Relaxed point defects in CuSiB6 (Cmce)

Each is one defect in a periodic cell, named by the atoms that it adds and removes. Nearby atoms may have rearranged, and its site needn't be the most stable one. Unless it was free, the lattice is the bulk crystal's, which may come from another functional.

One interstitial Cu atom (B72Cu13Si12, charge +1), loosely relaxed in r2SCAN:
97
Lattice="6.2311 0 -8.3185 -3.1156 -5.4996 -8.3185 -3.1156 5.4996 -8.3185" pbc="T T T"
B -1.741 -0.857 -20.527
B 1.626 -0.842 -20.53
Si -0.1 -1.771 -19.892
B -2.184 0.473 -19.41
Cu -0.01 2.207 -19.211
B -0.996 0.482 -18.07
B 0.934 0.473 -18.045
B -0.013 -1.083 -17.935
B -0.042 1.706 -17.055
B -1.448 -0.836 -16.944
B 1.409 -0.832 -16.923
B 1.659 -4.64 -16.395
B -4.844 0.846 -16.383
B -1.469 0.857 -16.399
B 1.389 0.868 -16.379
B -0.02 -1.656 -16.211
B 3.061 3.843 -16.193
Si -0.028 -3.725 -15.777
Si -3.16 1.752 -15.799
Si 3.049 1.798 -15.703
B 3.077 -4.405 -15.371
B -0.99 -0.411 -15.258
B 0.933 -0.442 -15.25
B -0.044 1.11 -15.347
B -5.317 -0.433 -15.239
B 2.112 5.049 -15.229
Cu -0.367 3.294 -15.073
Cu -1.906 -2.322 -14.984
Cu 0.752 -2.333 -13.943
B 2.099 -0.453 -13.898
B 4.025 -0.462 -13.881
B -4.134 -0.417 -13.888
B -2.205 -0.439 -13.879
B 0.949 5.04 -13.893
B -0.025 -4.419 -13.785
B -3.15 1.098 -13.776
B 3.051 1.061 -13.782
Cu 4.008 3.002 -13.556
Si 3.082 -3.713 -13.373
Si -0.012 1.786 -13.334
B -3.156 -1.654 -12.931
B 3.079 -1.687 -12.932
B -0.034 3.829 -12.922
B 1.399 -4.651 -12.765
B 4.497 0.837 -12.768
B -4.589 0.859 -12.751
B -1.715 0.868 -12.742
B 1.645 0.856 -12.749
B 4.513 -0.862 -12.22
B -1.731 -0.831 -12.207
B 1.642 -0.849 -12.237
B -1.479 4.661 -12.22
B -0.038 -3.803 -12.075
B -3.161 1.691 -12.054
B 3.058 1.662 -12.021
Si -0.06 -1.749 -11.646
Si -3.156 3.722 -11.609
B -3.153 -1.078 -11.195
B 3.065 -1.095 -11.208
B -0.06 4.424 -11.205
B -1.014 -5.037 -11.089
B 2.094 0.44 -11.075
B 4.049 0.434 -11.093
B -4.116 0.467 -11.088
B -2.195 0.457 -11.077
Cu -2.362 -3.162 -11.033
Cu -0.565 2.221 -10.961
Cu 0.136 -3.279 -9.919
Cu 3.592 2.19 -9.857
Cu -3.674 2.242 -9.843
B -2.209 -5.036 -9.735
B -1.019 0.431 -9.729
B 0.947 0.434 -9.74
B 5.223 0.443 -9.744
B -0.032 -1.095 -9.612
B -3.166 4.413 -9.61
Si 0.016 3.742 -9.254
Si -3.176 -1.791 -9.221
Si 3.089 -1.747 -9.18
B -3.152 -3.822 -8.782
B -0.03 1.651 -8.814
B -1.485 -0.86 -8.588
B 1.401 -0.855 -8.585
B 4.761 -0.84 -8.589
B -1.721 4.659 -8.61
B -1.481 0.847 -8.054
B 1.395 0.851 -8.066
B -0.039 -1.692 -7.914
Cu -1.127 2.973 -7.389
B -0.015 1.078 -7.044
Cu -2.503 -2.297 -6.864
B 0.941 -0.466 -6.92
B -1.004 -0.449 -6.924
Cu -0.118 -2.208 -5.759
B 2.106 -0.444 -5.572
Si -0.047 1.798 -5.051
B 1.644 0.869 -4.438

One interstitial Si atom (B72Cu12Si13, charge +2), loosely relaxed in r2SCAN:
97
Lattice="6.2311 0 -8.3185 -3.1156 -5.4996 -8.3185 -3.1156 5.4996 -8.3185" pbc="T T T"
B -1.694 -0.849 -20.532
Si -0.034 -1.826 -19.911
Si 0.126 0.664 -19.78
B -2.213 0.412 -19.362
B -1.029 0.396 -17.954
B 0.009 -1.153 -17.869
B 1.006 0.417 -17.929
B -0.009 1.656 -17.002
B -1.452 -0.898 -16.85
B 1.444 -0.879 -16.84
B 1.664 -4.668 -16.436
B -4.803 0.85 -16.397
B -1.443 0.819 -16.325
B 1.424 0.847 -16.302
B -0.014 -1.728 -16.178
B 3.099 3.83 -16.196
Si -0.03 -3.779 -15.791
Si -3.118 1.765 -15.794
Si 3.093 1.804 -15.76
B 3.084 -4.388 -15.422
B -5.298 -0.44 -15.251
B -0.013 1.096 -15.314
B 2.125 5.054 -15.266
Cu -2.529 -2.318 -15.169
Cu 2.429 -2.171 -15.217
B -0.96 -0.486 -15.186
B 0.936 -0.477 -15.171
Cu -0.202 3.356 -15.072
Cu -0.116 -2.238 -14.043
Cu 3.843 3.217 -13.953
B -2.178 -0.471 -13.877
B 2.151 -0.455 -13.863
B 4.083 -0.464 -13.903
B -4.102 -0.436 -13.907
B 0.963 5.032 -13.92
B -0.007 -4.43 -13.786
B -3.112 1.106 -13.798
B 3.129 1.082 -13.791
Si 3.117 -3.642 -13.489
Si -0.016 1.778 -13.339
B -3.127 -1.696 -12.931
B 3.124 -1.661 -12.935
B -0.003 3.808 -12.922
B 1.425 -4.655 -12.788
B -1.691 0.849 -12.764
B 4.558 0.828 -12.777
B -4.515 0.882 -12.782
B 1.687 0.881 -12.749
B -1.708 -0.854 -12.227
B 4.562 -0.88 -12.227
B -4.554 -0.837 -12.222
B 1.696 -0.823 -12.193
B -1.429 4.625 -12.215
B 3.143 1.66 -12.08
B 0.007 -3.813 -12.044
B -3.09 1.689 -12.045
Si -0.029 -1.746 -11.612
Si -3.101 3.702 -11.613
Cu 2.132 -2.83 -11.231
B -3.13 -1.099 -11.184
B 3.142 -1.045 -11.173
B -0.001 4.382 -11.182
B -0.977 -5.072 -11.089
B -2.12 0.426 -11.091
B 2.167 0.484 -11.071
B 4.114 0.451 -11.101
Cu -2.862 -3.295 -10.951
B -3.988 0.444 -11.038
Cu 0.37 2.188 -10.915
Cu -2.624 2.184 -9.863
Cu 3.599 2.182 -9.869
Cu -0.458 -3.231 -9.848
B 5.272 0.434 -9.767
B -2.158 -5.079 -9.74
B -0.966 0.442 -9.737
B 0.983 0.438 -9.716
B -0.002 -1.083 -9.607
B -3.114 4.376 -9.619
Si 3.117 -1.852 -9.206
Si -3.084 -1.781 -9.189
Si -0.03 3.708 -9.175
B -3.112 -3.834 -8.802
B 0.007 1.667 -8.759
B 1.445 -0.886 -8.578
B 4.795 -0.887 -8.617
B -1.43 -0.843 -8.6
B -1.698 4.641 -8.597
B 1.416 0.817 -8.051
B -1.453 0.866 -8.08
B -0.014 -1.689 -7.912
B -0.01 1.072 -7.051
B -0.992 -0.45 -6.937
B 0.959 -0.464 -6.916
Cu -0.212 -2.157 -5.771
B 2.125 -0.454 -5.565
Si -0.005 1.772 -5.058
B 1.683 0.846 -4.427

One interstitial Si atom (B72Cu12Si13, charge +4), loosely relaxed in r2SCAN:
97
Lattice="6.2311 0 -8.3185 -3.1156 -5.4996 -8.3185 -3.1156 5.4996 -8.3185" pbc="T T T"
B -1.734 -0.865 -20.522
B 1.644 -0.845 -20.521
Si -0.079 -1.762 -19.909
B -2.18 0.464 -19.399
Cu -0.194 2.207 -19.241
B 0.926 0.44 -18.066
B -1.005 0.459 -18.06
Cu 2.232 2.321 -18.022
B -0.014 -1.12 -17.921
B -0.047 1.696 -17.07
B 1.415 -0.857 -16.924
B -1.435 -0.839 -16.902
B 1.663 -4.649 -16.397
B -4.832 0.834 -16.371
B 1.37 0.837 -16.414
B -1.468 0.858 -16.386
B -0.003 -1.663 -16.183
B 3.038 3.85 -16.21
Si -0.009 -3.737 -15.763
Si -3.162 1.754 -15.788
Si 3.021 1.778 -15.679
B 3.073 -4.401 -15.368
B -0.03 1.128 -15.351
B -5.337 -0.421 -15.223
B -0.975 -0.408 -15.232
B 0.951 -0.437 -15.245
B 2.108 5.035 -15.226
Cu -2.045 -2.321 -15.115
Cu 3.582 -2.237 -15.138
Cu -0.118 3.321 -15.054
Cu 0.742 -2.325 -13.968
B -2.194 -0.456 -13.878
B 4.054 -0.452 -13.883
B -4.111 -0.423 -13.872
B 2.112 -0.45 -13.903
B 0.951 5.026 -13.884
B -0.017 -4.429 -13.767
B -3.14 1.102 -13.772
B 3.072 1.064 -13.752
Cu 4.067 3.011 -13.617
Si 3.099 -3.73 -13.367
Si -0.004 1.77 -13.33
B -3.135 -1.663 -12.914
B 3.095 -1.688 -12.933
B -0.029 3.81 -12.908
B 1.412 -4.661 -12.754
B 4.519 0.839 -12.766
B -1.709 0.854 -12.752
B -4.58 0.856 -12.747
B 1.652 0.863 -12.748
B 4.53 -0.866 -12.222
B -1.717 -0.84 -12.203
B 1.651 -0.843 -12.246
B -1.488 4.639 -12.221
B -0.033 -3.81 -12.056
B -3.154 1.676 -12.041
B 3.075 1.666 -12.029
Si -0.044 -1.752 -11.646
Si -3.166 3.685 -11.592
B -3.139 -1.087 -11.182
B 3.073 -1.084 -11.225
B -0.061 4.437 -11.224
B -1.018 -5.05 -11.081
B 4.067 0.44 -11.091
B -4.1 0.465 -11.083
B -2.196 0.45 -11.083
B 2.104 0.45 -11.08
Cu -0.806 2.339 -11.055
Cu -2.242 -3.16 -11.006
Cu 0.273 -3.231 -9.876
Cu 3.505 2.201 -9.881
B -1.008 0.445 -9.757
B 0.962 0.442 -9.752
B -2.201 -5.051 -9.738
B 5.228 0.444 -9.746
B -0.029 -1.071 -9.62
B -3.178 4.401 -9.626
Si 0.045 3.729 -9.267
Si -3.162 -1.803 -9.22
Si 3.067 -1.75 -9.203
B -3.135 -3.835 -8.777
B -0.023 1.639 -8.84
B -1.486 -0.848 -8.595
B 1.397 -0.84 -8.591
B 4.747 -0.84 -8.605
B -1.747 4.642 -8.587
B -1.447 0.865 -8.065
B 1.416 0.862 -8.064
B -0.041 -1.688 -7.921
Si -1.217 2.926 -7.429
B 0.022 1.056 -7.047
B 0.957 -0.483 -6.918
B -0.998 -0.443 -6.919
Cu -0.136 -2.178 -5.768
B 2.108 -0.466 -5.574
Si -0.016 1.806 -4.999
B 1.664 0.851 -4.438

One interstitial Si atom (B72Cu12Si13, charge +3, atomic moments summing to 0.8 μB), loosely relaxed in r2SCAN:
97
Lattice="6.2311 0 -8.3185 -3.1156 -5.4996 -8.3185 -3.1156 5.4996 -8.3185" pbc="T T T"
B -1.731 -0.869 -20.526
B 1.64 -0.846 -20.531
Si -0.083 -1.773 -19.906
B -2.181 0.457 -19.402
Cu -0.123 2.191 -19.247
B 0.923 0.442 -18.068
B -1.002 0.461 -18.068
Cu 2.249 2.331 -18.006
B -0.02 -1.112 -17.93
B -0.045 1.699 -17.074
B 1.408 -0.854 -16.928
B -1.443 -0.836 -16.918
B 1.657 -4.637 -16.402
B -4.838 0.848 -16.377
B 1.378 0.842 -16.414
B -1.469 0.86 -16.394
B -0.014 -1.662 -16.196
B 3.039 3.863 -16.206
Si -0.016 -3.726 -15.761
Si -3.161 1.758 -15.792
Si 3.026 1.792 -15.676
B 3.067 -4.393 -15.376
B -0.031 1.125 -15.356
B 0.946 -0.442 -15.252
Cu 3.643 -2.258 -15.166
B -5.336 -0.401 -15.224
B -0.978 -0.406 -15.244
B 2.104 5.046 -15.23
Cu -0.202 3.327 -15.062
Cu -1.991 -2.319 -15.02
Cu 0.73 -2.333 -13.937
B 2.107 -0.453 -13.907
B 4.043 -0.463 -13.886
B -4.125 -0.408 -13.882
B -2.198 -0.442 -13.879
B 0.946 5.032 -13.889
B -0.025 -4.427 -13.768
B -3.145 1.109 -13.769
B 3.063 1.056 -13.77
Cu 4.076 2.98 -13.57
Si 3.09 -3.724 -13.375
Si -0.003 1.776 -13.336
B -3.133 -1.66 -12.923
B 3.086 -1.691 -12.939
B -0.027 3.813 -12.917
B 1.405 -4.662 -12.758
B 4.51 0.834 -12.773
B 1.65 0.859 -12.754
B -4.585 0.863 -12.746
B -1.709 0.863 -12.75
B 4.525 -0.871 -12.226
B -1.72 -0.831 -12.203
B 1.647 -0.846 -12.248
B -1.483 4.637 -12.219
B -0.035 -3.816 -12.054
B -3.156 1.681 -12.035
B 3.069 1.663 -12.03
Si -0.049 -1.749 -11.638
Si -3.163 3.688 -11.589
B -3.142 -1.082 -11.189
B 3.069 -1.092 -11.224
B -0.06 4.418 -11.224
B -1.01 -5.06 -11.078
B 2.103 0.447 -11.083
B 4.061 0.434 -11.099
B -4.106 0.466 -11.087
B -2.198 0.456 -11.081
Cu -2.258 -3.144 -11.035
Cu -0.765 2.294 -11.026
Cu 0.247 -3.253 -9.887
Cu 3.539 2.183 -9.869
B 5.224 0.45 -9.751
B -2.202 -5.041 -9.74
B -1.008 0.447 -9.745
B 0.96 0.441 -9.748
B -0.028 -1.075 -9.622
B -3.177 4.412 -9.624
Si 0.037 3.73 -9.266
Si -3.168 -1.798 -9.229
Si 3.072 -1.751 -9.21
B -3.142 -3.825 -8.789
B -0.02 1.638 -8.823
B -1.486 -0.848 -8.595
B 1.401 -0.846 -8.591
B 4.746 -0.833 -8.606
B -1.748 4.653 -8.591
B -1.44 0.867 -8.051
B 1.416 0.855 -8.061
B -0.039 -1.691 -7.927
Si -1.184 2.95 -7.39
B 0.032 1.041 -7.02
B -0.996 -0.453 -6.923
B 0.956 -0.488 -6.923
Cu -0.131 -2.183 -5.765
B 2.107 -0.46 -5.57
Si -0.011 1.786 -5.014
B 1.657 0.846 -4.42

One interstitial Si atom (B72Cu12Si13, charge +1, atomic moments summing to 0.6 μB), loosely relaxed in r2SCAN:
97
Lattice="6.2311 0 -8.3185 -3.1156 -5.4996 -8.3185 -3.1156 5.4996 -8.3185" pbc="T T T"
B -1.696 -0.881 -20.541
Si -0.022 -1.801 -19.936
Si 0.144 0.772 -19.741
B -2.205 0.404 -19.37
B -1.026 0.385 -17.956
B 0.007 -1.166 -17.868
B 1.002 0.405 -17.925
B -0.008 1.653 -17.005
B -1.45 -0.902 -16.849
B 1.442 -0.89 -16.841
B 1.667 -4.67 -16.432
B -4.806 0.846 -16.392
B -1.444 0.824 -16.331
B 1.421 0.846 -16.305
B -0.019 -1.726 -16.169
B 3.1 3.822 -16.207
Si -0.028 -3.786 -15.793
Si -3.126 1.762 -15.789
Si 3.092 1.791 -15.764
B 3.084 -4.399 -15.415
B -5.288 -0.444 -15.255
B -0.015 1.094 -15.31
B 2.125 5.044 -15.264
Cu 2.427 -2.163 -15.207
B -0.955 -0.477 -15.18
B 0.936 -0.472 -15.167
Cu -2.56 -2.287 -15.139
Cu -0.201 3.355 -15.063
Cu -0.137 -2.256 -14.05
Cu 3.671 3.271 -14.01
B -4.105 -0.453 -13.903
B -2.165 -0.463 -13.874
B 4.079 -0.451 -13.9
B 2.151 -0.441 -13.861
B 0.967 5.012 -13.91
B -0.002 -4.439 -13.786
B -3.12 1.109 -13.789
B 3.127 1.103 -13.775
Si 3.111 -3.641 -13.479
Si -0.025 1.779 -13.333
B -3.109 -1.697 -12.946
B 3.122 -1.65 -12.944
B -0.027 3.804 -12.921
B 1.429 -4.677 -12.788
B -1.69 0.848 -12.762
B 4.556 0.833 -12.769
B -4.516 0.87 -12.777
B 1.683 0.887 -12.74
B -4.56 -0.869 -12.234
B 4.557 -0.877 -12.226
B -1.705 -0.848 -12.228
B 1.701 -0.817 -12.193
B -1.441 4.628 -12.215
B 0.015 -3.817 -12.064
B 3.141 1.676 -12.065
B -3.089 1.681 -12.037
Si -0.025 -1.737 -11.63
Si -3.109 3.697 -11.612
Cu 2.133 -2.787 -11.218
B -3.129 -1.117 -11.193
B 3.144 -1.029 -11.165
B -0.003 4.376 -11.189
B -0.973 -5.067 -11.085
B -2.132 0.425 -11.088
B 2.163 0.488 -11.071
B 4.119 0.455 -11.098
Cu -2.712 -3.295 -10.965
B -3.991 0.429 -11.049
Cu 0.44 2.202 -10.929
Cu -0.243 -3.26 -9.885
Cu -2.603 2.195 -9.851
Cu 3.498 2.169 -9.896
B 5.271 0.435 -9.763
B -2.159 -5.078 -9.735
B -0.974 0.434 -9.735
B 0.972 0.433 -9.714
B -0.007 -1.087 -9.605
B -3.117 4.381 -9.622
Si 3.118 -1.85 -9.197
Si -3.085 -1.8 -9.195
Si -0.028 3.699 -9.18
B -3.111 -3.84 -8.8
B 0.001 1.662 -8.762
B -1.437 -0.851 -8.597
B 1.441 -0.886 -8.57
B 4.795 -0.888 -8.614
B -1.696 4.639 -8.603
B -1.455 0.86 -8.078
B 1.411 0.817 -8.05
B -0.019 -1.692 -7.91
B -0.014 1.077 -7.049
B 0.948 -0.463 -6.911
B -0.994 -0.449 -6.933
Cu -0.238 -2.166 -5.769
B 2.109 -0.455 -5.561
Si -0.012 1.772 -5.053
B 1.674 0.843 -4.427

One interstitial B atom (B73Cu12Si12, charge +1), relaxed in r2SCAN:
97
Lattice="6.2311 0 -8.3185 -3.1156 -5.4996 -8.3185 -3.1156 5.4996 -8.3185" pbc="T T T"
B -1.676 -0.869 -20.533
Si 0.039 -1.784 -19.917
B -2.146 0.432 -19.393
Cu 0.262 2.209 -19.22
Cu 0.552 -3.267 -18.124
B -0.983 0.442 -18.048
B 0.959 0.441 -18.037
B -0.013 -1.1 -17.921
B 0.001 1.683 -17.067
B -1.44 -0.854 -16.887
B 1.42 -0.861 -16.9
B 1.664 -4.645 -16.386
B -4.805 0.826 -16.352
B 1.417 0.846 -16.379
B -1.444 0.857 -16.385
B -0.022 -1.683 -16.205
B 3.104 3.855 -16.173
Si -0.04 -3.731 -15.774
Si -3.144 1.75 -15.785
Si 3.055 1.785 -15.716
B 3.091 -4.377 -15.35
B -0.014 1.099 -15.353
B -5.309 -0.388 -15.182
B -0.991 -0.444 -15.226
B 0.961 -0.442 -15.229
B 2.158 5.06 -15.22
Cu -0.38 3.289 -15.089
Cu -3.473 -2.255 -14.954
Cu 3.105 -2.191 -15.04
Cu 0.102 -2.185 -14.062
Cu 2.44 3.262 -13.963
B -2.161 -0.457 -13.884
B -4.12 -0.439 -13.87
B 2.124 -0.435 -13.881
B 4.047 -0.436 -13.873
B 0.959 5.044 -13.878
B 0 -4.397 -13.765
B -3.137 1.084 -13.762
B 3.089 1.12 -13.735
Si 3.09 -3.725 -13.318
Si -0.06 1.77 -13.335
B -3.133 -1.681 -12.896
B 3.09 -1.675 -12.891
B -0.025 3.811 -12.919
B -1.713 0.847 -12.754
B 1.426 -4.66 -12.746
B -4.566 0.854 -12.726
B 1.654 0.864 -12.729
B 4.52 0.858 -12.733
B -4.541 -0.851 -12.195
B -1.693 -0.855 -12.215
B 1.669 -0.847 -12.21
B 4.521 -0.834 -12.21
B -1.429 4.649 -12.22
B -3.123 1.685 -12.06
B 0.013 -3.827 -12.046
B 3.116 1.687 -12.018
Si -3.124 3.757 -11.68
Si -0.008 -1.773 -11.618
B -3.115 -1.08 -11.182
B 3.098 -1.092 -11.177
B -0.001 4.383 -11.206
B -0.96 -5.064 -11.067
B -2.137 0.442 -11.079
B 4.056 0.45 -11.068
B -4.093 0.452 -11.064
B 2.13 0.451 -11.066
Cu 0.726 2.263 -11.021
Cu -2.605 -3.246 -10.924
Cu -2.763 2.258 -10.022
Cu 0.313 -3.288 -9.888
B -0.952 0.383 -9.762
B -2.163 -5.076 -9.734
B 0.93 0.449 -9.724
B 5.23 0.468 -9.726
B 0.009 -1.119 -9.599
B -3.153 4.429 -9.65
Si -3.122 -1.78 -9.185
Si 3.126 -1.767 -9.174
Si 0.035 3.701 -9.24
B -3.099 -3.83 -8.755
B -0.016 1.641 -8.764
B 4.804 -0.864 -8.603
B -1.457 -0.839 -8.593
B 1.429 -0.848 -8.566
B -1.721 4.627 -8.553
B -1.585 2.745 -8.338
B -1.419 0.862 -8.067
B 1.399 0.863 -8.015
B -0.035 -1.681 -7.894
B 0.009 1.067 -6.976
B 0.979 -0.479 -6.902
B -0.989 -0.432 -6.89
Cu -0.16 -2.208 -5.772
B 2.152 -0.443 -5.564
Si -0.03 1.757 -4.953
B 1.684 0.849 -4.412

One interstitial B atom (B73Cu12Si12, charge +3), loosely relaxed in r2SCAN:
97
Lattice="6.2311 0 -8.3185 -3.1156 -5.4996 -8.3185 -3.1156 5.4996 -8.3185" pbc="T T T"
B -1.662 -0.874 -20.528
Si 0.061 -1.776 -19.947
B -2.138 0.461 -19.399
Cu -0.018 2.194 -19.212
B 0.988 0.447 -18.057
B -0.955 0.469 -18.06
Cu 2.343 2.372 -17.998
B 0.02 -1.104 -17.944
B 0.019 1.691 -17.062
B -1.418 -0.849 -16.931
B 1.447 -0.849 -16.922
B 1.688 -4.661 -16.371
B -4.788 0.86 -16.377
B -1.435 0.86 -16.389
B 1.453 0.857 -16.388
B -0.007 -1.627 -16.193
B 3.137 3.83 -16.185
Si 0.043 -3.62 -15.782
Si 3.152 1.779 -15.756
Si -3.127 1.795 -15.735
B 3.125 -4.412 -15.36
B 0 1.1 -15.36
B -5.24 -0.412 -15.224
B -0.974 -0.434 -15.249
B 0.969 -0.436 -15.25
Cu -0.7 3.215 -15.166
B 2.171 5.036 -15.237
Cu 3.211 -2.2 -15.108
Cu 2.494 3.203 -13.952
Cu 0.863 -2.263 -13.915
B 4.105 -0.466 -13.9
B -4.04 -0.433 -13.883
B -2.095 -0.44 -13.9
B 2.167 -0.435 -13.901
B 1.002 5.032 -13.882
B 0.052 -4.393 -13.776
B -3.064 1.078 -13.767
B 3.134 1.084 -13.79
Si 3.143 -3.757 -13.357
Si 0.041 1.783 -13.368
B 3.136 -1.702 -12.902
B -3.074 -1.626 -12.95
B 0.024 3.801 -12.925
B 1.717 0.867 -12.757
B 1.461 -4.668 -12.743
B -4.505 0.848 -12.745
B -1.643 0.869 -12.738
B 4.589 -0.87 -12.227
B -4.504 -0.844 -12.209
B -1.649 -0.837 -12.22
B 1.708 -0.837 -12.227
B -1.424 4.651 -12.199
B 3.16 1.673 -12.064
B 0.031 -3.801 -12.045
B -3.07 1.685 -12.021
Si 0.018 -1.748 -11.611
Si -3.067 3.705 -11.565
B -3.074 -1.071 -11.19
B 3.132 -1.097 -11.201
B -0.001 4.393 -11.192
B -0.952 -5.05 -11.057
Cu -2.255 -3.157 -11.083
B 4.128 0.423 -11.089
B -4.026 0.473 -11.081
B -2.106 0.45 -11.067
B 2.176 0.46 -11.083
Cu -0.742 2.285 -11.01
Cu 0.313 -3.302 -9.869
Cu 3.649 2.19 -9.937
B -2.158 -5.033 -9.717
B -0.922 0.452 -9.721
B 1.017 0.452 -9.747
B 5.277 0.455 -9.726
B 0.057 -1.093 -9.583
B -3.102 4.424 -9.599
Si -3.097 -1.792 -9.228
Si 3.165 -1.751 -9.181
Si 0.041 3.711 -9.206
B -3.101 -3.812 -8.76
B 0.026 1.677 -8.792
B -1.417 -0.858 -8.592
B 1.476 -0.843 -8.567
B 4.823 -0.845 -8.588
B -1.659 4.654 -8.582
B -1.422 0.841 -8.054
B 1.442 0.878 -8.058
B -0.004 -1.7 -7.883
B -0.025 1.118 -7.045
B -0.944 -0.477 -6.931
B 0.966 -0.511 -6.918
Cu -0.862 3.233 -6.921
B 1.551 1.024 -6.226
B 2.177 -0.518 -5.548
Cu -0.828 -2.438 -5.44
Si -0.067 1.872 -5.024
B -1.666 0.812 -4.456
B 1.702 0.881 -4.411

One interstitial B atom (B73Cu12Si12, charge -1), loosely relaxed in r2SCAN:
97
Lattice="6.2311 0 -8.3185 -3.1156 -5.4996 -8.3185 -3.1156 5.4996 -8.3185" pbc="T T T"
B -1.622 -0.834 -20.613
Si 0.054 -1.73 -19.985
B -2.103 0.411 -19.378
B -0.959 0.417 -18.005
B 1.011 0.472 -18.015
B 0.025 -1.072 -17.903
B 0.009 1.669 -17.07
B 1.461 -0.832 -16.867
B -3.132 -1.7 -16.772
B -1.483 -0.892 -16.806
B 1.736 -4.626 -16.39
B -4.726 0.866 -16.357
B 1.468 0.897 -16.357
B -1.408 0.828 -16.319
B 0.031 -1.655 -16.176
B 3.191 3.857 -16.168
Si 0.051 -3.695 -15.785
Si -3.047 1.811 -15.722
Si 3.172 1.799 -15.747
B 3.143 -4.367 -15.37
B 0.046 1.113 -15.337
B -5.239 -0.384 -15.193
B -0.871 -0.423 -15.187
B 1.013 -0.423 -15.206
Cu -0.676 3.263 -15.18
B 2.193 5.104 -15.244
Cu 2.526 -2.238 -15.12
Cu -3.047 -2.235 -14.852
Cu -0.39 -2.233 -14.006
Cu 3.585 3.308 -14.032
B -4.036 -0.425 -13.86
B 2.197 -0.439 -13.856
B 4.14 -0.44 -13.862
B 1.032 5.132 -13.938
B -2.06 -0.439 -13.837
B -3.054 1.094 -13.754
B 3.187 1.103 -13.754
B 0.05 -4.361 -13.745
Si 0.11 1.829 -13.387
Si 3.172 -3.685 -13.346
B 0.085 3.881 -13.055
B 3.15 -1.661 -12.906
B -3.052 -1.67 -12.814
B 1.747 0.881 -12.754
B 1.487 -4.62 -12.722
B -4.498 0.879 -12.746
B -1.619 0.875 -12.712
B 4.576 -0.854 -12.19
B -4.506 -0.804 -12.2
B -1.63 -0.83 -12.151
B 1.718 -0.832 -12.179
B -1.365 4.658 -12.238
B 3.17 1.692 -12.064
B 0.048 -3.817 -11.988
B -3.088 1.707 -12.04
Si -3.063 3.765 -11.602
Si 0.053 -1.785 -11.532
Cu -1.003 2.479 -11.399
B 0.067 4.386 -11.329
B 3.141 -1.091 -11.171
B -0.86 -5.068 -11.062
B -3.095 -1.047 -11.141
B -4.055 0.501 -11.053
B 2.184 0.456 -11.054
B -2.089 0.467 -11.015
B 4.13 0.461 -11.038
Cu -3.769 -3.154 -10.899
Cu 2.382 -3.244 -10.948
Cu 2.966 2.284 -10
Si 0.808 3.079 -10.018
Cu -3.301 2.228 -9.846
B -2.018 -5.104 -9.707
B 5.357 0.441 -9.722
B -0.893 0.51 -9.682
B 1.025 0.474 -9.705
Cu -0.847 -3.082 -9.641
B 0.05 -1.06 -9.559
B -3.007 4.408 -9.574
Si 3.187 -1.787 -9.182
Si -3.055 -1.742 -9.157
B -3.035 -3.822 -8.785
B -1.377 -0.811 -8.555
B 4.879 -0.848 -8.591
B 0.045 1.731 -8.628
B 1.49 -0.836 -8.545
B -1.534 4.623 -8.51
B -1.377 0.884 -8.003
B 1.475 0.858 -8.016
B 0.051 -1.651 -7.821
B 0.055 1.124 -6.969
B -0.902 -0.447 -6.881
B 1.023 -0.411 -6.88
Cu -0.782 -2.349 -5.557
B 2.211 -0.397 -5.576
Si 0.073 1.744 -4.875
B -1.636 0.837 -4.39
B 1.754 0.858 -4.391
